Relaxed structures from a DFT study of a single Ru adatom on Ru(0001) under 1.5% of biaxial compression

They can include metastable forms and reference structures, such as a clean host or a free molecule. Learned potentials proposed many of the starting structures, and made any amorphous part.

A clean slab (Ru64), relaxed in r2SCAN+rVV10 with the first 32 atoms held:
64
Lattice="10.6246 0 0 5.3123 9.2012 0 0 0 21.9" pbc="T T F"
Ru 0 0 2
Ru 2.656 0 2
Ru 5.312 0 2
Ru 7.968 0 2
Ru 1.328 2.3 2
Ru 3.984 2.3 2
Ru 6.64 2.3 2
Ru 9.296 2.3 2
Ru 2.656 4.601 2
Ru 5.312 4.601 2
Ru 7.968 4.601 2
Ru 10.625 4.601 2
Ru 3.984 6.901 2
Ru 6.64 6.901 2
Ru 9.296 6.901 2
Ru 11.953 6.901 2
Ru 2.656 1.534 4.127
Ru 5.312 1.534 4.127
Ru 7.968 1.534 4.127
Ru 10.625 1.534 4.127
Ru 3.984 3.834 4.127
Ru 6.64 3.834 4.127
Ru 9.296 3.834 4.127
Ru 11.953 3.834 4.127
Ru 5.312 6.134 4.127
Ru 7.968 6.134 4.127
Ru 10.625 6.134 4.127
Ru 13.281 6.134 4.127
Ru 6.64 8.434 4.127
Ru 9.296 8.434 4.127
Ru 11.953 8.434 4.127
Ru 14.609 8.434 4.127
Ru 0 0 6.267
Ru 2.656 0 6.267
Ru 5.312 0 6.267
Ru 7.968 0 6.267
Ru 1.328 2.3 6.267
Ru 3.984 2.3 6.267
Ru 6.64 2.3 6.267
Ru 9.296 2.3 6.267
Ru 2.656 4.601 6.267
Ru 5.312 4.601 6.267
Ru 7.968 4.601 6.267
Ru 10.625 4.601 6.267
Ru 3.984 6.901 6.267
Ru 6.64 6.901 6.267
Ru 9.296 6.901 6.267
Ru 11.953 6.901 6.267
Ru 2.656 1.534 8.347
Ru 5.312 1.534 8.347
Ru 7.968 1.534 8.347
Ru 10.625 1.534 8.347
Ru 3.984 3.834 8.347
Ru 6.64 3.834 8.347
Ru 9.296 3.834 8.347
Ru 11.953 3.834 8.347
Ru 5.312 6.134 8.347
Ru 7.968 6.134 8.347
Ru 10.625 6.134 8.347
Ru 13.281 6.134 8.347
Ru 6.64 8.434 8.347
Ru 9.296 8.434 8.347
Ru 11.953 8.434 8.347
Ru 14.609 8.434 8.347

A clean slab (Ru64), relaxed in PBEsol with the first 32 atoms held:
64
Lattice="10.6029 0 0 5.3015 9.1824 0 0 0 21.8553" pbc="T T F"
Ru 0 0 1.996
Ru 2.651 0 1.996
Ru 5.301 0 1.996
Ru 7.952 0 1.996
Ru 1.325 2.296 1.996
Ru 3.976 2.296 1.996
Ru 6.627 2.296 1.996
Ru 9.278 2.296 1.996
Ru 2.651 4.591 1.996
Ru 5.301 4.591 1.996
Ru 7.952 4.591 1.996
Ru 10.603 4.591 1.996
Ru 3.976 6.887 1.996
Ru 6.627 6.887 1.996
Ru 9.278 6.887 1.996
Ru 11.928 6.887 1.996
Ru 2.651 1.53 4.118
Ru 5.302 1.53 4.118
Ru 7.952 1.53 4.118
Ru 10.603 1.53 4.118
Ru 3.976 3.826 4.118
Ru 6.627 3.826 4.118
Ru 9.278 3.826 4.118
Ru 11.928 3.826 4.118
Ru 5.301 6.122 4.118
Ru 7.952 6.122 4.118
Ru 10.603 6.122 4.118
Ru 13.254 6.122 4.118
Ru 6.627 8.417 4.118
Ru 9.278 8.417 4.118
Ru 11.928 8.417 4.118
Ru 14.579 8.417 4.118
Ru 0 0 6.255
Ru 2.651 0 6.255
Ru 5.301 0 6.255
Ru 7.952 0 6.255
Ru 1.325 2.296 6.255
Ru 3.976 2.296 6.255
Ru 6.627 2.296 6.255
Ru 9.278 2.296 6.255
Ru 2.651 4.591 6.255
Ru 5.301 4.591 6.255
Ru 7.952 4.591 6.255
Ru 10.603 4.591 6.255
Ru 3.976 6.887 6.255
Ru 6.627 6.887 6.255
Ru 9.278 6.887 6.255
Ru 11.928 6.887 6.255
Ru 2.651 1.53 8.332
Ru 5.302 1.53 8.332
Ru 7.952 1.53 8.332
Ru 10.603 1.53 8.332
Ru 3.976 3.826 8.332
Ru 6.627 3.826 8.332
Ru 9.278 3.826 8.332
Ru 11.928 3.826 8.332
Ru 5.301 6.122 8.332
Ru 7.952 6.122 8.332
Ru 10.603 6.122 8.332
Ru 13.254 6.122 8.332
Ru 6.627 8.417 8.332
Ru 9.278 8.417 8.332
Ru 11.928 8.417 8.332
Ru 14.579 8.417 8.332

A clean slab (Ru64), relaxed in RPBE with the first 32 atoms held:
64
Lattice="10.7736 0 0 5.3868 9.3302 0 0 0 22.207" pbc="T T F"
Ru 0 0 2.028
Ru 2.693 0 2.028
Ru 5.387 0 2.028
Ru 8.08 0 2.028
Ru 1.347 2.333 2.028
Ru 4.04 2.333 2.028
Ru 6.734 2.333 2.028
Ru 9.427 2.333 2.028
Ru 2.693 4.665 2.028
Ru 5.387 4.665 2.028
Ru 8.08 4.665 2.028
Ru 10.774 4.665 2.028
Ru 4.04 6.998 2.028
Ru 6.734 6.998 2.028
Ru 9.427 6.998 2.028
Ru 12.12 6.998 2.028
Ru 2.693 1.555 4.184
Ru 5.387 1.555 4.184
Ru 8.08 1.555 4.184
Ru 10.774 1.555 4.184
Ru 4.04 3.888 4.184
Ru 6.734 3.888 4.184
Ru 9.427 3.888 4.184
Ru 12.12 3.888 4.184
Ru 5.387 6.22 4.184
Ru 8.08 6.22 4.184
Ru 10.774 6.22 4.184
Ru 13.467 6.22 4.184
Ru 6.734 8.553 4.184
Ru 9.427 8.553 4.184
Ru 12.12 8.553 4.184
Ru 14.814 8.553 4.184
Ru 0 0 6.354
Ru 2.693 0 6.354
Ru 5.387 0 6.354
Ru 8.08 0 6.354
Ru 1.347 2.333 6.354
Ru 4.04 2.333 6.354
Ru 6.734 2.333 6.354
Ru 9.427 2.333 6.354
Ru 2.693 4.665 6.354
Ru 5.387 4.665 6.354
Ru 8.08 4.665 6.354
Ru 10.774 4.665 6.354
Ru 4.04 6.998 6.354
Ru 6.734 6.998 6.354
Ru 9.427 6.998 6.354
Ru 12.12 6.998 6.354
Ru 2.693 1.555 8.46
Ru 5.387 1.555 8.46
Ru 8.08 1.555 8.46
Ru 10.774 1.555 8.46
Ru 4.04 3.888 8.46
Ru 6.734 3.888 8.46
Ru 9.427 3.888 8.46
Ru 12.12 3.888 8.46
Ru 5.387 6.22 8.46
Ru 8.08 6.22 8.46
Ru 10.774 6.22 8.46
Ru 13.467 6.22 8.46
Ru 6.734 8.553 8.46
Ru 9.427 8.553 8.46
Ru 12.12 8.553 8.46
Ru 14.814 8.553 8.46
